Relaxed surfaces of BaGd2NiO5 (Immm)

Miller indices refer to the conventional cell with roughly a = 3.8 Å, b = 5.8 Å, c = 11.5 Å. A slab's termination, or an adsorbate's site, needn't be the most stable one. Unless it was free, the lattice is the bulk crystal's, which may come from another functional.

A (010) slab with H2O added as an adsorbate (6 Ba, 12 Gd, 2 H, 6 Ni and 31 O atoms), relaxed in r2SCAN+U with the first 14 atoms held:
57
Lattice="7.5984 0 0 3.7992 11.474 0 0 0 24.4276" pbc="T T F"
O 3.789 2.41 7.189
O 7.588 2.411 7.188
O 3.797 9.068 7.189
O 7.596 9.068 7.189
Gd 1.887 3.274 7.941
Gd 5.686 3.274 7.939
O 5.693 5.739 7.864
O 9.492 5.74 7.863
Gd 5.698 8.205 7.941
Gd 9.497 8.206 7.942
Ba 3.791 0.003 8.17
Ba 7.591 0.004 8.17
Ni 3.792 5.739 8.353
Ni 7.592 5.74 8.353
O 3.797 4.145 9.496
O 7.597 4.145 9.496
O 3.789 7.332 9.503
O 7.588 7.331 9.504
O 1.891 1.675 9.559
O 5.69 1.678 9.563
O 5.694 9.794 9.573
O 9.493 9.801 9.563
Ni 1.893 0.006 10.979
O 3.792 0.001 10.973
Ni 5.692 0.002 10.967
O 7.592 0 10.973
Gd 3.795 2.373 10.964
Gd 7.594 2.374 10.964
Ba 5.692 5.734 10.957
Ba 9.491 5.734 10.953
Gd 3.794 9.108 10.965
Gd 7.586 9.108 10.965
O 1.89 1.698 12.348
O 5.69 1.681 12.365
O 3.804 4.156 12.41
O 7.586 4.157 12.41
O 3.773 7.343 12.439
O 7.605 7.344 12.441
O 5.694 9.786 12.386
O 9.493 9.78 12.36
Ni 3.794 5.736 13.568
Ni 7.59 5.736 13.569
Ba 3.81 0.023 13.792
Ba 7.571 0.023 13.791
Gd 9.497 8.177 13.949
Gd 1.887 3.287 13.975
Gd 5.686 3.278 13.99
O 9.492 5.738 14.047
Gd 5.696 8.178 14.004
O 5.692 5.735 14.057
O 3.78 2.433 14.725
O 7.596 2.434 14.725
O 3.814 8.974 14.836
O 7.577 8.976 14.838
H 8.699 9.925 15.753
H 10.278 9.932 15.765
O 9.488 10.543 15.759

A (010) slab with H2O added as an adsorbate (6 Ba, 12 Gd, 2 H, 6 Ni and 31 O atoms), relaxed in r2SCAN+U with the first 14 atoms held:
57
Lattice="7.5984 0 0 3.7992 11.474 0 0 0 24.4276" pbc="T T F"
O 3.789 2.41 7.189
O 7.588 2.411 7.188
O 3.797 9.068 7.189
O 7.596 9.068 7.189
Gd 1.887 3.274 7.941
Gd 5.686 3.274 7.939
O 5.693 5.739 7.864
O 9.492 5.74 7.863
Gd 5.698 8.205 7.941
Gd 9.497 8.206 7.942
Ba 3.791 0.003 8.17
Ba 7.591 0.004 8.17
Ni 3.792 5.739 8.353
Ni 7.592 5.74 8.353
O 3.797 4.15 9.509
O 7.594 4.15 9.509
O 3.79 7.333 9.497
O 7.589 7.332 9.5
O 1.892 1.68 9.559
O 5.689 1.686 9.567
O 5.695 9.8 9.561
O 9.493 9.798 9.565
Ni 1.893 0.006 10.954
O 3.793 0.005 10.96
Ni 5.693 0.008 10.97
O 7.592 0.005 10.959
Gd 3.801 2.375 10.967
Gd 7.589 2.378 10.974
Ba 5.692 5.743 10.972
Ba 9.489 5.743 10.955
Gd 3.786 9.106 10.957
Gd 7.591 9.106 10.96
O 1.893 1.685 12.352
O 5.696 1.686 12.374
O 3.758 7.341 12.413
O 7.609 7.337 12.421
O 5.693 9.792 12.355
O 9.491 9.808 12.363
O 3.799 4.14 12.451
O 7.606 4.132 12.456
Ni 7.6 5.747 13.569
Ni 3.775 5.759 13.563
Ba 3.795 11.463 13.741
Ba 7.591 11.473 13.745
Gd 1.902 3.272 13.977
Gd 5.654 3.311 14.026
O 5.685 5.77 13.989
Gd 5.698 8.206 13.986
Gd 9.492 8.207 13.984
O 9.489 5.743 14.083
O 3.776 2.389 14.74
O 3.796 9.064 14.737
O 7.592 9.07 14.739
O 7.649 2.353 14.789
H 6.933 2.975 16.132
O 6.212 3.593 16.468
H 5.651 3.101 17.073

A (010) slab with H2O added as an adsorbate (6 Ba, 12 Gd, 2 H, 6 Ni and 31 O atoms), relaxed in r2SCAN+U with the first 14 atoms held:
57
Lattice="7.5984 0 0 3.7992 11.474 0 0 0 24.4276" pbc="T T F"
O 3.789 2.41 7.189
O 7.588 2.411 7.188
O 3.797 9.068 7.189
O 7.596 9.068 7.189
Gd 1.887 3.274 7.941
Gd 5.686 3.274 7.939
O 5.693 5.739 7.864
O 9.492 5.74 7.863
Gd 5.698 8.205 7.941
Gd 9.497 8.206 7.942
Ba 3.791 0.003 8.17
Ba 7.591 0.004 8.17
Ni 3.792 5.739 8.353
Ni 7.592 5.74 8.353
O 1.876 1.668 9.549
O 3.792 4.148 9.503
O 7.603 4.154 9.517
O 3.788 7.328 9.52
O 7.585 7.34 9.471
O 5.703 1.686 9.577
O 5.688 9.804 9.563
O 9.504 9.811 9.552
Gd 7.596 2.366 10.942
Gd 7.599 9.097 10.924
Ni 1.892 0.002 10.964
O 3.794 0.005 10.956
Ni 5.697 0.004 10.981
O 7.593 0.012 11
Gd 3.78 2.375 10.97
Ba 1.917 5.741 10.99
Ba 5.667 5.783 10.968
Gd 3.786 9.111 10.99
O 1.872 1.753 12.338
O 7.589 7.34 12.343
O 9.506 9.766 12.328
O 5.662 1.701 12.417
O 5.711 9.811 12.362
O 3.773 4.082 12.453
O 7.571 4.137 12.484
O 3.775 7.306 12.474
Ni 7.61 5.825 13.56
Ni 3.769 5.626 13.729
Ba 7.643 11.318 13.718
Ba 0.093 0.082 13.885
Gd 5.776 3.453 13.872
Gd 1.767 3.272 14.032
O 5.729 5.837 13.983
Gd 5.674 8.203 13.969
Gd 9.556 8.187 13.966
O 9.44 5.787 14.07
O 7.618 9 14.714
O 3.806 9.102 14.762
O 7.441 2.605 14.867
O 3.815 3.989 15.137
O 2.33 1.256 15.16
H 2.111 1.332 16.092
H 3.839 4.258 16.058

A (010) slab (6 Ba, 12 Gd, 6 Ni and 30 O atoms), relaxed in r2SCAN+U with the first 14 atoms held:
54
Lattice="7.5984 0 0 3.7992 11.474 0 0 0 24.4276" pbc="T T F"
O 3.789 2.41 7.189
O 7.588 2.411 7.188
O 3.797 9.068 7.189
O 7.596 9.068 7.189
Gd 1.887 3.274 7.941
Gd 5.686 3.274 7.939
O 5.693 5.739 7.864
O 9.492 5.74 7.863
Gd 5.698 8.205 7.941
Gd 9.497 8.206 7.942
Ba 3.791 0.003 8.17
Ba 7.591 0.004 8.17
Ni 3.792 5.739 8.353
Ni 7.592 5.74 8.353
O 3.796 4.146 9.5
O 7.597 4.146 9.499
O 3.789 7.333 9.5
O 7.589 7.333 9.501
O 1.89 1.681 9.563
O 5.691 1.682 9.563
O 5.693 9.795 9.568
O 9.494 9.796 9.568
Ni 1.893 0.003 10.965
O 3.792 0.003 10.961
Ni 5.692 0.003 10.965
O 7.592 0.003 10.964
Gd 3.795 2.376 10.964
Gd 7.594 2.375 10.965
Ba 5.692 5.74 10.964
Ba 9.491 5.74 10.965
Gd 3.79 9.104 10.964
Gd 7.589 9.105 10.964
O 1.892 1.683 12.361
O 5.69 1.683 12.361
O 3.797 4.147 12.427
O 7.595 4.147 12.426
O 3.789 7.334 12.427
O 7.588 7.334 12.428
O 5.695 9.8 12.366
O 9.492 9.799 12.366
Ni 3.793 5.74 13.573
Ni 7.592 5.74 13.573
Ba 3.793 0.003 13.761
Ba 7.592 0.002 13.761
Gd 1.887 3.275 13.988
Gd 5.686 3.275 13.988
Gd 5.698 8.206 13.988
Gd 9.497 8.206 13.988
O 5.692 5.74 14.064
O 9.492 5.74 14.064
O 3.788 2.41 14.738
O 7.588 2.412 14.738
O 3.796 9.069 14.739
O 7.595 9.068 14.741
